Relaxed structures from a DFT study of a free-standing (001) film of 6 cation layers cut from tetragonal (P42/nmc) ZrO2; indexed on a 3.6 × 3.6 × 5.2 Å cell, at -1.5% biaxial strain, bare

They can include metastable forms, forms that only their symmetry keeps from distorting, and reference structures, such as a clean host or a free molecule. Many lattices were held, and may come from another functional. Learned potentials proposed many of the starting structures, and made any amorphous part.

A bulk crystal (ZrO2), relaxed in r2SCAN+rVV10 with the lattice of the film's plane held:
{"group": "P4_2/nmc", "origin": 2, "cell": {"a": 3.541, "c": 5.24}, "sites": [["O", "4d", 0.25, 0.25, 0.0489], ["Zr", "2a", 0.25, 0.75, 0.25]]}

A film (24 O and 12 Zr atoms), relaxed in r2SCAN+rVV10:
36
Lattice="5.0075 0 0 0 5.0075 0 0 0 29.2" pbc="T T F"
O 1.247 1.33 7.004
O 3.751 3.834 7.004
Zr 2.497 0.076 7.967
Zr 5.001 2.58 7.967
O 3.748 1.327 8.93
O 1.245 3.831 8.93
O 1.243 1.324 9.643
O 3.747 3.828 9.643
Zr 5.005 0.069 10.636
Zr 2.501 2.573 10.636
O 3.737 1.305 11.653
O 1.233 3.809 11.653
O 1.228 1.299 12.258
O 3.732 3.803 12.258
Zr 2.454 0.02 13.282
Zr 4.957 2.523 13.283
O 3.707 1.275 14.312
O 1.203 3.778 14.312
O 1.199 1.271 14.889
O 3.703 3.775 14.889
Zr 4.954 0.019 15.919
Zr 2.45 2.522 15.919
O 3.698 1.266 16.943
O 1.194 3.77 16.943
O 1.192 1.265 17.546
O 3.696 3.769 17.546
Zr 2.436 0.006 18.564
Zr 4.939 2.509 18.564
O 3.687 1.259 19.558
O 1.183 3.763 19.558
O 1.183 1.259 20.27
O 3.686 3.763 20.27
Zr 4.938 0.007 21.233
Zr 2.434 2.511 21.233
O 3.687 1.259 22.196
O 1.183 3.763 22.196
